Relaxed structures from a DFT study of the gas-phase reaction MoOF4 + Si(NH2)3 → MoF4 + Si(O)(NH2)3; second reactant: a molecular model of a K centre, surface modeled: silicon nitride

They can include metastable forms and fragments. Learned potentials proposed many of the starting structures.

A free molecule (6 H, 3 N, 1 O and 1 Si atoms, doublet), relaxed in ωB97X-D3(BJ):
11
pbc="F F F"
N 1.252 0.645 0.892
H 1.079 1.582 1.216
H 2.043 0.208 1.334
Si 0.208 -0.193 -0.161
N -0.952 -1.332 0.349
H -1.91 -1.094 0.542
H -0.698 -2.251 0.669
N -0.677 1.016 -0.981
H -1.434 0.753 -1.593
H -0.21 1.845 -1.313
O 1.299 -1.18 -0.954

The products' complex (4 F, 6 H, 1 Mo, 3 N, 1 O and 1 Si atoms, doublet), relaxed in ωB97X-D3(BJ):
16
pbc="F F F"
Mo -1.401 1.33 0.073
F -1.322 0.888 1.928
F -1.355 1.836 -1.749
F -0.743 2.988 0.514
F -3.228 1.611 0.153
O -1.206 -0.458 -0.359
N 0.829 0.888 0.006
H 1.235 1.326 -0.814
H 1.318 1.208 0.834
Si 0.398 -0.829 -0.13
N 0.845 -1.579 1.314
H 0.807 -2.584 1.387
H 0.601 -1.137 2.19
N 0.946 -1.675 -1.476
H 1.835 -2.145 -1.524
H 0.441 -1.669 -2.347

An intermediate (4 F, 6 H, 1 Mo, 3 N, 1 O and 1 Si atoms, doublet), relaxed in ωB97X-D3(BJ):
16
pbc="F F F"
Mo -1.404 1.723 -0.379
F -0.938 0.918 -2.031
F -2.191 2.855 0.884
F -3.123 1.183 -0.775
F -0.572 3.232 -1.037
O -0.43 0.683 0.648
N 0.853 -1.375 1.878
H 0.143 -1.489 2.581
H 1.78 -1.603 2.196
Si 0.582 -0.701 0.356
N -0.331 -1.669 -0.68
H -0.734 -1.331 -1.54
H -0.412 -2.662 -0.545
N 2.023 -0.136 -0.325
H 2.185 -0.237 -1.314
H 2.567 0.609 0.081
